Relaxed point defects in MgCu2O4 (I41/a)

Each is one defect in a periodic cell, named by the atoms that it adds and removes. Nearby atoms may have rearranged, and its site needn't be the most stable one. Unless it was free, the lattice is the bulk crystal's, which may come from another functional.

O in place of one Mg atom (Cu24Mg11O49, charge -2), loosely relaxed in r2SCAN:
84
Lattice="-8.0524 2.6841 -4.6565 -2.6841 8.0524 4.6565 2.6841 8.0524 -4.6565" pbc="T T T"
Cu -6.699 9.434 -6.996
Cu -4 9.35 -6.944
Cu -6.769 14.817 -6.87
O -6.16 7.824 -6.295
O -4.49 10.942 -6.228
O -6.285 13.236 -6.151
O -6.873 4.963 -5.432
O -6.958 10.246 -5.368
O -1.624 10.201 -5.392
O -3.758 8.533 -5.318
O -7.043 15.678 -5.273
Cu -5.282 5.4 -4.664
Cu -0.072 8.021 -4.679
Cu -0.005 10.714 -4.668
Cu -5.378 8.047 -4.642
Cu -5.35 10.719 -4.638
Cu -5.385 13.412 -4.602
Cu -5.394 16.116 -4.627
O -3.67 5.868 -3.959
O -1.663 7.523 -3.956
O -1.596 12.909 -3.963
O -6.991 7.544 -3.944
O -3.744 11.22 -3.932
O -6.995 12.903 -3.91
O -6.897 18.128 -3.94
O -8.405 4.722 -3.651
Mg -2.659 4.004 -3.469
Mg -8.07 9.386 -3.477
Mg -2.697 9.375 -3.498
Mg -2.692 14.738 -3.503
Mg -8.02 14.787 -3.501
O -4.507 2.945 -3.037
O -0.818 5.1 -3.048
O -5.939 5.223 -2.978
O 0.625 8.249 -3.012
O -4.549 8.296 -3.02
O -6.222 10.462 -3.022
O -0.851 10.463 -3.048
O -4.495 13.652 -3.01
O -6.165 15.796 -2.985
Cu -6.715 6.71 -2.317
Cu -4.016 6.683 -2.334
Cu -1.341 6.701 -2.335
Cu -4.013 12.043 -2.315
Cu -9.367 12.115 -2.348
Cu -6.703 12.073 -2.307
Cu -1.343 12.072 -2.344
Cu -4.035 17.428 -2.348
O -1.772 2.953 -1.606
O -3.487 5.081 -1.629
O -7.285 8.308 -1.617
O -1.866 8.296 -1.621
O -3.529 10.427 -1.622
O -8.912 10.513 -1.597
O -7.156 13.7 -1.628
O -1.834 13.678 -1.625
O -3.571 15.81 -1.643
Mg 0.087 4.05 -1.353
Mg -5.389 4.021 -1.239
Mg -5.402 9.377 -1.159
Mg 0.007 9.369 -1.207
Mg -5.352 14.742 -1.161
Mg -0.006 14.826 -1.062
O -6.475 5.864 -0.695
O -1.051 5.85 -0.723
O -4.31 7.514 -0.717
O -1.075 11.228 -0.734
O -6.446 11.253 -0.69
O -4.265 12.871 -0.699
Cu -2.666 5.36 -0.013
Cu -2.706 8.036 -0.008
Cu -2.674 10.722 -0.02
Cu -8.065 10.754 0.022
Cu -2.668 13.414 -0.008
O -6.436 8.543 0.687
O -1.099 8.541 0.702
O -4.279 10.229 0.697
O -1.085 13.956 0.708
O -1.022 3.137 0.781
O -1.834 5.638 1.594
O -3.55 7.77 1.601
O -1.811 11.036 1.579
Cu -4.04 9.376 2.306
O -3.86 8.487 3.879

O in place of one Mg atom (Cu24Mg11O49, charge +3, atomic moments summing to 2.7 μB), loosely relaxed in r2SCAN:
84
Lattice="-8.0524 2.6841 -4.6565 -2.6841 8.0524 4.6565 2.6841 8.0524 -4.6565" pbc="T T T"
Cu -6.638 9.428 -7.025
Cu -3.969 9.308 -6.911
O -6.204 7.833 -6.275
O -4.467 10.914 -6.249
O -6.282 13.212 -6.246
Mg -2.711 12.05 -5.824
O -6.944 4.939 -5.399
O -1.597 10.176 -5.365
O -6.974 10.292 -5.445
O -3.761 8.507 -5.31
O -6.986 15.589 -5.31
Cu -5.338 5.394 -4.685
Cu -0.129 7.978 -4.725
Cu -5.371 10.726 -4.672
Cu -0.057 10.774 -4.657
Cu -5.385 13.413 -4.661
Cu -5.392 8.061 -4.636
Cu -5.369 16.072 -4.621
O 2.007 8.937 -4.009
O -6.792 18.006 -3.951
O -3.748 5.851 -3.931
O -1.668 7.533 -3.937
O -7.008 7.571 -3.946
O -3.777 11.208 -3.931
O -6.981 12.92 -3.933
O -1.603 12.901 -3.95
Mg -2.657 4.038 -3.471
Mg -8.061 9.423 -3.5
Mg -8.067 14.763 -3.477
Mg -2.728 9.392 -3.435
O 0.926 8.382 -3.203
O -6.236 10.472 -3.066
O -4.521 13.642 -3.054
O -4.487 2.953 -3.031
O -0.81 5.119 -3.029
O -6.072 5.197 -3.039
O -4.568 8.288 -3.011
O -0.879 10.468 -3.044
O -6.188 15.765 -2.995
Cu -6.75 6.716 -2.337
Cu -4.032 6.693 -2.312
Cu -1.33 6.711 -2.317
Cu -9.376 12.103 -2.321
Cu -6.711 12.068 -2.334
Cu -4.033 12.053 -2.32
Cu -1.37 12.073 -2.331
Cu 1.29 12.132 -2.264
O -3.6 15.798 -1.657
O -1.839 2.978 -1.597
O -3.514 5.098 -1.6
O -7.255 8.293 -1.601
O -1.827 8.315 -1.606
O -8.883 10.503 -1.593
O -3.552 10.451 -1.595
O -7.204 13.675 -1.625
O -1.837 13.684 -1.619
Mg 0.025 4.076 -1.183
Mg -5.377 9.372 -1.192
Mg -5.376 14.701 -1.172
Mg -0.025 9.462 -0.996
O -6.475 5.87 -0.728
O -1.082 5.905 -0.696
O -4.279 7.526 -0.696
O -6.441 11.259 -0.712
O -1.113 11.258 -0.708
O -4.266 12.9 -0.702
Cu -2.685 5.389 0.016
Cu -2.681 8.062 0.009
Cu -8.012 10.743 0.01
Cu -2.701 10.738 0.009
Cu -2.66 13.409 0.004
O -1.242 3.447 0.701
O -6.448 8.546 0.712
O -1.085 8.57 0.725
O -4.306 10.243 0.725
O -1.046 13.935 0.692
Mg -5.363 6.679 1.118
O -1.855 5.689 1.647
O -3.542 7.846 1.632
O -1.849 11.005 1.615
Cu -6.704 9.389 2.319
Cu -4.01 9.458 2.332
Mg -2.633 6.619 3.446
O -3.758 8.419 3.956

O in place of one Mg atom (Cu24Mg11O49, charge +1, atomic moments summing to 0.9 μB), loosely relaxed in r2SCAN:
84
Lattice="-8.0524 2.6841 -4.6565 -2.6841 8.0524 4.6565 2.6841 8.0524 -4.6565" pbc="T T T"
Cu -6.635 9.424 -7.021
Cu -3.975 9.306 -6.934
O -6.212 7.824 -6.268
O -4.485 10.909 -6.26
O -6.29 13.201 -6.25
O -6.946 4.928 -5.396
O -1.614 10.192 -5.373
O -6.975 10.291 -5.443
O -3.762 8.511 -5.317
O -6.978 15.566 -5.316
Cu -5.344 5.383 -4.653
Cu -0.123 7.985 -4.726
Cu -5.369 10.723 -4.673
Cu -0.051 10.781 -4.658
Cu -5.396 13.411 -4.664
Cu -5.388 8.055 -4.634
Cu -5.371 16.07 -4.62
O 2.019 8.93 -4.006
O -6.805 17.992 -3.976
O -3.734 5.863 -3.938
O -1.664 7.54 -3.939
O -6.999 7.568 -3.939
O -3.773 11.217 -3.939
O -6.994 12.913 -3.936
O -1.601 12.916 -3.944
Mg -2.672 4.049 -3.472
Mg -8.067 9.414 -3.483
Mg -2.726 9.4 -3.464
Mg -8.05 14.754 -3.465
O 0.934 8.379 -3.205
O -6.238 10.47 -3.062
O -4.522 13.643 -3.051
O -4.49 2.948 -3.034
O -0.812 5.123 -3.022
O -6.066 5.175 -3.011
O -4.556 8.296 -3.015
O -0.883 10.471 -3.05
O -6.181 15.751 -2.988
Cu -6.741 6.702 -2.336
Cu -4.034 6.69 -2.316
Cu -1.33 6.72 -2.315
Cu -9.378 12.118 -2.323
Cu -6.716 12.072 -2.331
Cu -4.032 12.053 -2.323
Cu -1.362 12.079 -2.331
Cu 1.303 12.123 -2.299
Cu -4.028 17.439 -2.335
O -3.604 15.795 -1.655
O -1.842 2.978 -1.6
O -3.502 5.103 -1.594
O -7.258 8.298 -1.598
O -1.825 8.326 -1.607
O -3.555 10.448 -1.598
O -8.881 10.518 -1.596
O -7.213 13.676 -1.62
O -1.827 13.691 -1.611
Mg -5.411 4.017 -1.233
Mg -5.398 9.373 -1.2
Mg -5.399 14.701 -1.173
Mg 0.008 4.053 -1.109
Mg -0.015 9.472 -0.994
O -6.48 5.866 -0.724
O -1.076 5.919 -0.694
O -4.284 7.537 -0.702
O -6.434 11.26 -0.71
O -1.113 11.26 -0.706
O -4.262 12.902 -0.701
Cu -2.675 5.391 0.024
Cu -2.683 8.062 0.008
Cu -8.022 10.746 0.012
Cu -2.703 10.74 0.009
Cu -2.658 13.41 0.009
O -1.226 3.435 0.677
O -6.443 8.538 0.716
O -1.085 8.571 0.723
O -4.31 10.25 0.726
O -1.042 13.925 0.699
Mg -5.369 6.678 1.105
O -3.545 7.844 1.631
O -1.856 11.021 1.615
O -1.859 5.702 1.662
Cu -4.011 9.46 2.333
Mg -2.592 6.609 3.473
O -3.747 8.412 3.956

O in place of one Mg atom (Cu24Mg11O49, charge -1, atomic moments summing to 0.9 μB), loosely relaxed in r2SCAN:
84
Lattice="-8.0524 2.6841 -4.6565 -2.6841 8.0524 4.6565 2.6841 8.0524 -4.6565" pbc="T T T"
Cu -4.001 9.349 -6.95
Cu -6.693 9.439 -6.999
Cu -6.739 14.807 -6.87
O -6.157 7.83 -6.295
O -4.484 10.943 -6.228
O -6.307 13.237 -6.12
O -6.884 4.995 -5.439
O -6.953 10.246 -5.37
O -1.621 10.211 -5.391
O -3.752 8.534 -5.324
O -7.03 15.664 -5.298
Cu -5.288 5.411 -4.659
Cu -0.072 8.015 -4.678
Cu -0.015 10.693 -4.684
Cu -5.372 8.051 -4.643
Cu -5.347 10.723 -4.639
Cu -5.385 13.425 -4.591
Cu -5.387 16.12 -4.633
O -3.678 5.869 -3.954
O -1.662 7.52 -3.954
O -1.587 12.908 -3.967
O -6.984 7.546 -3.942
O -3.743 11.227 -3.933
O -6.988 12.905 -3.895
O -6.902 18.121 -3.946
O -8.396 4.683 -3.661
Mg -2.665 4.007 -3.492
Mg -8.054 9.396 -3.478
Mg -2.708 9.368 -3.485
Mg -2.693 14.742 -3.506
Mg -8.023 14.779 -3.486
O -0.851 10.462 -3.065
O -4.511 2.946 -3.032
O -0.818 5.099 -3.049
O -5.964 5.221 -2.985
O -4.549 8.296 -3.02
O 0.627 8.257 -3.01
O -6.217 10.467 -3.02
O -4.495 13.658 -3.009
O -6.172 15.796 -2.998
Cu -1.342 12.07 -2.355
Cu -6.704 6.722 -2.317
Cu -4.011 6.687 -2.331
Cu -1.341 6.699 -2.332
Cu -4.013 12.047 -2.317
Cu -9.376 12.119 -2.343
Cu -6.697 12.077 -2.299
Cu -4.036 17.431 -2.346
O -1.797 2.934 -1.608
O -3.484 5.087 -1.623
O -7.273 8.318 -1.614
O -1.862 8.297 -1.617
O -3.53 10.43 -1.628
O -8.918 10.524 -1.589
O -7.158 13.703 -1.62
O -1.834 13.669 -1.628
O -3.573 15.811 -1.643
Mg 0.093 4.064 -1.376
Mg -5.4 4.034 -1.244
Mg -5.397 9.39 -1.162
Mg 0.001 9.358 -1.186
Mg -5.355 14.744 -1.155
Mg -0.01 14.825 -1.06
O -1.05 5.845 -0.721
O -6.477 5.876 -0.692
O -4.303 7.518 -0.716
O -1.078 11.224 -0.749
O -6.448 11.258 -0.683
O -4.265 12.873 -0.698
Cu -2.658 5.35 -0.009
Cu -2.702 8.037 -0.006
Cu -2.677 10.722 -0.028
Cu -8.068 10.759 0.027
Cu -2.665 13.409 -0.01
O -1.097 8.544 0.712
O -6.441 8.551 0.692
O -4.277 10.226 0.695
O -1.08 13.953 0.705
O -1.042 3.087 0.803
O -1.816 5.622 1.602
O -3.547 7.763 1.597
O -1.816 11.031 1.571
Cu -4.046 9.364 2.3
O -3.866 8.481 3.873

Cu in place of one O atom (Cu25Mg12O47, charge +1), relaxed in r2SCAN:
84
Lattice="-8.0524 2.6841 -4.6565 -2.6841 8.0524 4.6565 2.6841 8.0524 -4.6565" pbc="T T T"
O -4.348 10.592 -8.187
Cu -6.666 9.402 -7.037
Cu -1.366 9.378 -6.96
Cu -6.675 14.716 -6.964
Cu -4.029 9.422 -6.798
Cu -4.788 11.736 -6.611
O -6.192 7.795 -6.288
O -6.176 13.076 -6.209
O -6.988 4.961 -5.451
O -6.933 10.242 -5.424
O -3.741 8.493 -5.279
O -1.608 10.183 -5.326
O -6.959 15.557 -5.349
Cu -0.036 8 -4.691
Cu -0.005 10.715 -4.661
Cu -5.389 5.371 -4.646
Cu -5.374 8.024 -4.634
Cu -5.365 10.656 -4.618
Cu -5.362 13.416 -4.585
Mg -8.235 4.116 -4.173
O -3.733 11.236 -4.034
O -3.783 5.827 -3.915
O -6.98 7.526 -3.933
O -1.608 7.509 -3.93
O -6.966 12.902 -3.881
O -1.528 12.931 -3.922
Mg -2.667 4.008 -3.511
Mg -2.688 9.355 -3.467
Mg -2.707 14.759 -3.492
Mg -8.026 9.348 -3.447
Mg -8.028 14.773 -3.444
O 0.869 8.325 -3.117
O -6.3 5.089 -3.034
O -0.818 5.086 -3.038
O -4.559 8.284 -3.014
O -6.263 10.433 -2.958
O -0.811 10.456 -3.038
O -4.517 13.682 -3.005
O -6.22 15.896 -3.039
O -4.498 2.983 -2.935
Cu -4.013 12.053 -2.363
Cu -6.706 6.71 -2.305
Cu -4.011 6.698 -2.319
Cu -1.308 6.695 -2.319
Cu -6.738 12.049 -2.267
Cu -1.321 12.045 -2.329
O -3.519 10.444 -1.672
O -1.832 2.884 -1.63
O -3.417 5.124 -1.597
O -7.209 8.314 -1.599
O -1.809 8.302 -1.615
O -1.869 13.635 -1.631
O -7.199 13.679 -1.587
O -3.585 15.797 -1.629
O -9.031 10.487 -1.42
Mg 0.022 4.088 -1.267
Mg -5.399 9.404 -1.155
Mg -5.377 14.724 -1.151
Mg 0.001 9.349 -1.124
Mg -5.072 4.094 -0.935
O -6.432 5.84 -0.69
O -1.013 5.879 -0.696
O -4.277 7.551 -0.728
O -1.063 11.195 -0.736
O -4.276 12.857 -0.714
O -6.519 11.213 -0.64
Cu -2.676 10.698 -0.052
Cu -2.598 5.373 0.028
Cu -2.663 8.02 -0.016
Cu -8.06 8.074 0.012
Cu -2.67 13.384 -0.005
Cu -8.121 10.806 0.166
O -1.101 3.214 0.686
O -6.459 8.578 0.726
O -4.289 10.221 0.661
O -1.049 13.91 0.67
O -1.06 8.466 0.762
O -1.824 10.952 1.549
O -3.544 7.743 1.554
O -1.792 5.608 1.661
Cu -4.063 9.347 2.245
Cu -1.354 9.366 2.332
Mg -2.746 6.613 3.346
O -3.828 8.435 3.81

Cu in place of one O atom (Cu25Mg12O47, charge +3), relaxed in r2SCAN:
84
Lattice="-8.0524 2.6841 -4.6565 -2.6841 8.0524 4.6565 2.6841 8.0524 -4.6565" pbc="T T T"
O -4.29 10.679 -8.043
Cu -6.653 14.707 -6.972
Cu -1.368 9.391 -6.946
Cu -4.052 9.341 -6.827
Cu -4.712 11.949 -6.711
O -6.213 7.795 -6.291
O -6.159 13.086 -6.162
O -6.996 4.944 -5.402
O -6.967 10.257 -5.425
O -6.948 15.57 -5.376
O -3.758 8.454 -5.32
O -1.615 10.192 -5.31
Cu -5.391 8.015 -4.653
Cu -0.065 7.977 -4.707
Cu -5.384 5.367 -4.635
Cu -5.413 10.697 -4.647
Cu 0.001 10.705 -4.646
Cu -5.369 13.457 -4.54
O -3.786 11.247 -4.067
O -3.759 5.808 -3.946
O -6.967 7.528 -3.908
O -1.628 7.509 -3.924
O -6.974 12.928 -3.867
O -1.513 12.924 -3.917
Mg -2.628 4.003 -3.479
Mg -8.035 9.344 -3.509
Mg -8.095 14.749 -3.477
Mg -2.72 14.751 -3.481
Mg -2.648 9.373 -3.431
O -4.53 8.28 -3.064
O 0.878 8.31 -3.146
O -6.27 15.873 -3.068
O -0.812 5.087 -3.039
O -6.251 10.447 -2.996
O -0.788 10.455 -3.017
O -4.532 13.694 -2.963
O -4.444 3.004 -2.933
O -6.17 5.141 -2.947
Cu -3.984 6.699 -2.355
Cu 1.369 6.716 -2.381
Cu -4.014 12.056 -2.365
Cu -1.304 6.695 -2.317
Cu -6.679 6.758 -2.265
Cu -6.76 12.047 -2.284
Cu -1.313 12.041 -2.32
O -3.504 10.448 -1.686
O -1.827 2.85 -1.618
O -3.386 5.141 -1.609
O -1.792 8.305 -1.611
O -7.201 8.352 -1.591
O -1.879 13.623 -1.632
O -7.232 13.662 -1.583
O -3.633 15.795 -1.628
Mg 0.002 4.054 -1.278
O -9.069 10.494 -1.35
Mg -5.361 9.404 -1.12
Mg -0.021 9.366 -1.13
Mg -5.367 14.669 -1.094
Mg -5.014 4.112 -0.932
O -4.263 7.556 -0.771
O -0.999 5.869 -0.7
O -6.537 11.174 -0.683
O -1.061 11.206 -0.716
O -4.266 12.824 -0.704
O -6.442 5.884 -0.643
Cu -2.585 5.369 0.022
Cu -2.66 8.017 -0.027
Cu -8.069 8.117 0.005
Cu -2.677 10.691 -0.048
Cu -2.664 13.375 -0.003
Cu -8.101 10.832 0.197
Mg -0.272 1.34 0.406
O -4.294 10.217 0.65
O -1.08 3.173 0.699
O -6.474 8.592 0.738
O -1.046 13.918 0.675
O -1.073 8.46 0.792
O -3.561 7.721 1.518
O -1.773 5.588 1.647
O -1.849 10.934 1.571
Cu -4.08 9.319 2.219
Cu -1.373 9.356 2.365
Mg -2.761 6.591 3.268
O -3.871 8.359 3.754

Cu in place of one O atom (Cu25Mg12O47, charge +2, atomic moments summing to 1 μB), relaxed in r2SCAN:
84
Lattice="-8.0524 2.6841 -4.6565 -2.6841 8.0524 4.6565 2.6841 8.0524 -4.6565" pbc="T T T"
O -4.321 10.672 -8.089
Cu -6.677 9.395 -7.039
Cu -1.373 9.38 -6.952
Cu -6.662 14.716 -6.972
Cu -4.05 9.403 -6.789
Cu -4.708 11.917 -6.679
O -6.205 7.793 -6.283
O -6.172 13.092 -6.182
O -6.996 4.944 -5.4
O -6.945 10.249 -5.431
O -6.959 15.567 -5.37
O -3.744 8.466 -5.295
O -1.61 10.183 -5.317
Cu -0.064 7.978 -4.705
Cu -5.373 10.675 -4.662
Cu -0.001 10.705 -4.653
Cu -5.381 5.368 -4.63
Cu -5.375 8.02 -4.637
Cu -5.378 13.448 -4.553
O -3.753 11.247 -4.059
O -3.759 5.819 -3.94
O -6.965 7.524 -3.913
O -1.625 7.503 -3.923
O -6.98 12.917 -3.873
O -1.511 12.923 -3.923
Mg -2.643 4.002 -3.494
Mg -8.017 9.345 -3.511
Mg -2.674 9.36 -3.451
Mg -2.727 14.75 -3.484
Mg -8.065 14.766 -3.457
O 0.867 8.31 -3.14
O -6.259 15.908 -3.063
O -0.812 5.083 -3.041
O -4.545 8.284 -3.031
O -6.244 10.448 -2.997
O -0.799 10.45 -3.027
O -4.54 13.684 -2.973
O -4.462 2.994 -2.933
O -6.167 5.138 -2.946
Cu -4.018 12.05 -2.366
Cu -3.987 6.7 -2.342
Cu -1.302 6.691 -2.317
Cu -6.685 6.754 -2.269
Cu -6.757 12.041 -2.28
Cu -1.318 12.037 -2.326
O -3.506 10.444 -1.682
O -1.827 2.858 -1.624
O -3.386 5.133 -1.609
O -1.791 8.301 -1.608
O -7.209 8.351 -1.598
O -1.879 13.624 -1.638
O -7.231 13.662 -1.584
O -3.626 15.787 -1.631
O -9.066 10.491 -1.365
Mg 0.017 4.059 -1.275
Mg -5.381 9.406 -1.14
Mg -0.006 9.359 -1.134
Mg -5.385 14.693 -1.114
Mg -5.021 4.105 -0.941
O -4.266 7.551 -0.755
O -0.994 5.869 -0.699
O -6.535 11.185 -0.668
O -1.063 11.2 -0.723
O -4.272 12.832 -0.709
O -6.446 5.881 -0.646
Cu -2.582 5.37 0.021
Cu -2.66 8.015 -0.022
Cu -8.074 8.107 0.004
Cu -2.676 10.691 -0.048
Cu -2.667 13.373 -0.009
Cu -8.114 10.823 0.191
Mg -0.266 1.354 0.434
O -1.087 3.186 0.694
O -6.473 8.585 0.732
O -4.293 10.215 0.651
O -1.05 13.91 0.671
O -1.07 8.459 0.789
O -3.561 7.723 1.527
O -1.775 5.601 1.648
O -1.841 10.938 1.569
Cu -4.079 9.324 2.224
Cu -1.368 9.358 2.364
Mg -2.758 6.593 3.287
O -3.865 8.374 3.766

Cu in place of one Mg atom (Cu25Mg11O48, charge +2, atomic moments summing to 1 μB), loosely relaxed in r2SCAN:
84
Lattice="-8.0524 2.6841 -4.6565 -2.6841 8.0524 4.6565 2.6841 8.0524 -4.6565" pbc="T T T"
O -4.332 10.3 -8.562
Cu -5.361 12.068 -7.757
Cu -6.69 9.399 -6.997
Cu -4.025 9.404 -6.98
Cu -1.346 9.401 -6.973
Cu -6.71 14.745 -6.981
O -6.215 7.795 -6.283
O -4.497 11.015 -6.237
O -6.229 13.136 -6.241
Mg -2.625 12.073 -5.714
O -6.969 4.89 -5.437
O -3.763 8.562 -5.373
O -6.976 10.239 -5.382
O -6.964 15.593 -5.376
O -1.584 10.228 -5.347
Cu -5.41 5.359 -4.666
Cu -5.37 8.05 -4.663
Cu 0.034 8.052 -4.674
Cu -5.39 10.738 -4.637
Cu 0.03 10.704 -4.633
Cu -5.352 13.427 -4.632
O -3.814 5.857 -3.927
O -6.973 7.537 -3.95
O -1.559 7.548 -3.932
O -3.783 11.242 -3.931
O -6.963 12.932 -3.923
O -1.606 12.897 -3.947
Mg -2.702 4.026 -3.491
Mg -8.06 9.375 -3.497
Mg -2.67 9.389 -3.463
Mg -8.067 14.778 -3.509
Mg -2.686 14.758 -3.487
O -6.316 5.07 -3.062
O 0.949 8.346 -3.069
O -6.228 15.87 -3.055
O -4.548 2.95 -3.019
O -0.836 5.102 -3.038
O -4.529 8.311 -3.047
O -6.229 10.475 -3.034
O -0.822 10.463 -3.019
O -4.526 13.699 -3.024
Cu -6.726 6.703 -2.333
Cu -4.043 6.71 -2.323
Cu -1.328 6.702 -2.322
Cu -6.717 12.077 -2.311
Cu -4.035 12.085 -2.319
Cu -1.343 12.07 -2.327
O -1.836 2.939 -1.601
O -3.532 5.107 -1.617
O -7.196 8.307 -1.615
O -1.84 8.306 -1.622
O -8.912 10.469 -1.599
O -3.532 10.478 -1.62
O -7.209 13.68 -1.593
O -1.855 13.674 -1.624
O -3.524 15.846 -1.611
Mg 0.001 4.031 -1.209
Mg -5.358 14.765 -1.157
Mg -5.372 9.398 -1.146
Mg -0.048 9.398 -1.071
O -6.444 5.865 -0.716
O -1.083 5.862 -0.708
O -4.29 7.555 -0.714
O -6.474 11.235 -0.7
O -1.086 11.247 -0.705
O -4.298 12.918 -0.704
Cu -2.686 5.35 -0.005
Cu -2.681 8.047 -0.011
Cu -8.049 8.063 -0.004
Cu -2.697 10.74 -0.007
Cu -8.083 10.757 0.02
Cu -2.689 13.419 -0.002
O -1.042 3.117 0.747
O -1.074 8.533 0.705
O -6.457 8.566 0.722
O -4.302 10.247 0.703
O -1.08 13.933 0.698
O -1.841 5.6 1.611
O -3.537 7.794 1.593
O -1.842 10.989 1.6
Cu -4.041 9.401 2.301
Cu -1.339 9.382 2.307
Mg -2.698 6.694 3.46
O -3.776 8.522 3.868

Mg in place of one O atom (Cu24Mg13O47, charge +2), loosely relaxed in r2SCAN:
84
Lattice="-8.0524 2.6841 -4.6565 -2.6841 8.0524 4.6565 2.6841 8.0524 -4.6565" pbc="T T T"
O -4.38 10.723 -8.003
Cu -6.683 14.724 -6.953
Cu -1.373 9.351 -6.942
Cu -4.084 9.422 -6.717
Mg -4.6 12.126 -6.563
O -6.2 7.791 -6.303
O -6.261 13.098 -6.179
O -6.979 4.982 -5.469
O -6.9 10.26 -5.457
O -3.729 8.427 -5.279
O -1.548 10.104 -5.279
O -6.979 15.575 -5.349
Cu -5.369 5.407 -4.69
Cu -0.044 7.968 -4.711
Cu -5.375 8.004 -4.644
Cu -5.327 10.552 -4.624
Cu 0.05 10.667 -4.623
Cu -5.434 13.449 -4.554
Mg -8.247 4.049 -4.259
O -3.704 11.241 -4.124
O -3.762 5.82 -3.936
O -1.609 7.48 -3.94
O -6.986 7.581 -3.936
O -1.476 12.949 -3.899
O -7.01 12.915 -3.844
Mg -2.677 3.998 -3.518
Mg -8.018 9.365 -3.483
Mg -2.701 14.747 -3.466
Mg -2.658 9.324 -3.438
Mg -8.063 14.788 -3.446
O -0.833 5.064 -3.061
O -6.247 5.186 -3.112
O 0.863 8.321 -3.144
O -6.255 15.958 -3.05
O -4.563 8.268 -3.023
O -0.789 10.447 -3.013
O -6.268 10.45 -2.961
O -4.52 13.694 -3.019
O -4.521 2.99 -2.854
Cu 1.379 6.718 -2.402
Cu -4.012 12.046 -2.412
Cu -4.007 6.683 -2.33
Cu -1.302 6.675 -2.332
Cu -6.704 6.754 -2.33
Cu -1.308 12.037 -2.318
Cu -6.761 12.045 -2.248
O -3.525 10.438 -1.707
O -1.808 2.854 -1.604
O -3.364 5.128 -1.6
O -7.214 8.327 -1.588
O -1.808 8.284 -1.625
O -1.879 13.622 -1.639
O -7.19 13.691 -1.602
O -3.592 15.76 -1.648
Mg 0.016 4.078 -1.31
O -9.081 10.515 -1.335
Mg -0.017 9.346 -1.126
Mg -5.411 9.414 -1.137
Mg -5.36 14.689 -1.134
Mg -4.855 3.998 -0.84
O -6.505 5.677 -0.785
O -0.977 5.872 -0.711
O -4.294 7.532 -0.742
O -1.08 11.19 -0.727
O -4.28 12.823 -0.748
O -6.575 11.209 -0.607
Cu -2.697 10.687 -0.069
Cu -2.55 5.381 0.029
Cu -2.674 8.006 -0.032
Cu -8.084 8.113 0.011
Cu -2.682 13.364 -0.023
Cu -8.169 10.843 0.253
O -4.311 10.219 0.648
O -1.058 3.186 0.718
O -6.479 8.578 0.728
O -1.068 13.906 0.656
O -1.076 8.444 0.769
O -3.554 7.729 1.529
O -1.851 10.934 1.536
O -1.749 5.618 1.657
Cu -4.075 9.329 2.223
Cu -1.367 9.36 2.333
Mg -2.756 6.597 3.306
O -3.849 8.385 3.768

Mg in place of one O atom (Cu24Mg13O47, charge +4), loosely relaxed in r2SCAN:
84
Lattice="-8.0524 2.6841 -4.6565 -2.6841 8.0524 4.6565 2.6841 8.0524 -4.6565" pbc="T T T"
O -4.334 10.713 -7.994
Cu -6.642 9.402 -7.063
Cu -6.691 14.714 -6.954
Cu -4.052 9.294 -6.87
Cu -1.36 9.375 -6.938
Mg -4.656 12.133 -6.563
O -6.218 7.787 -6.318
O -6.281 13.112 -6.154
O -6.968 4.985 -5.463
O -6.834 10.352 -5.491
O -6.975 15.581 -5.361
O -3.765 8.45 -5.347
O -1.572 10.149 -5.288
Cu -5.361 5.395 -4.684
Cu -5.399 7.99 -4.684
Cu -0.04 7.978 -4.708
Cu 0.042 10.677 -4.622
Cu -5.393 10.516 -4.466
Cu -5.439 13.457 -4.538
Mg -8.239 4.042 -4.288
O -3.773 11.202 -4.073
O -3.744 5.817 -3.96
O -1.603 7.503 -3.929
O -6.978 7.579 -3.918
O -1.485 12.935 -3.926
O -7.021 12.916 -3.848
Mg -2.633 4.011 -3.479
Mg -8.116 14.741 -3.495
Mg -2.699 14.733 -3.462
Mg -8.095 9.335 -3.398
Mg -2.595 9.361 -3.396
O 0.917 8.308 -3.159
O -6.218 5.161 -3.091
O -4.513 8.282 -3.109
O -6.264 15.817 -3.069
O -0.81 5.087 -3.049
O -0.776 10.453 -3.005
O -4.518 13.696 -3.003
O -4.477 3.003 -2.888
O -6.344 10.421 -2.908
Cu -3.977 6.71 -2.373
Cu -4.008 12.063 -2.385
Cu -6.691 6.731 -2.319
Cu -1.286 6.696 -2.319
Cu -1.31 12.045 -2.327
Cu -6.783 12.067 -2.259
O -3.54 10.447 -1.693
O -1.812 2.854 -1.601
O -3.329 5.172 -1.627
O -7.202 8.303 -1.575
O -1.789 8.304 -1.616
O -1.89 13.623 -1.646
O -7.195 13.697 -1.599
O -3.61 15.784 -1.63
Mg -0.007 4.071 -1.297
O -9.078 10.508 -1.342
Mg -5.387 9.392 -1.054
Mg -0.042 9.388 -1.058
Mg -5.34 14.662 -1.101
Mg -4.829 4.053 -0.934
O -6.511 5.653 -0.777
O -4.284 7.557 -0.788
O -0.963 5.892 -0.692
O -1.095 11.219 -0.717
O -4.273 12.822 -0.723
O -6.579 11.189 -0.647
Cu -2.709 10.694 -0.06
Cu -2.552 5.391 0.021
Cu -2.675 8.016 -0.041
Cu -8.08 8.098 0.012
Cu -2.674 13.37 -0.017
Cu -8.147 10.849 0.234
O -1.056 3.171 0.724
O -6.484 8.572 0.74
O -4.32 10.225 0.654
O -1.062 13.92 0.652
O -1.083 8.444 0.777
O -3.57 7.731 1.509
O -1.87 10.929 1.546
O -1.781 5.596 1.659
Cu -4.081 9.327 2.219
Cu -1.375 9.359 2.338
Mg -2.771 6.605 3.27
O -3.851 8.376 3.753
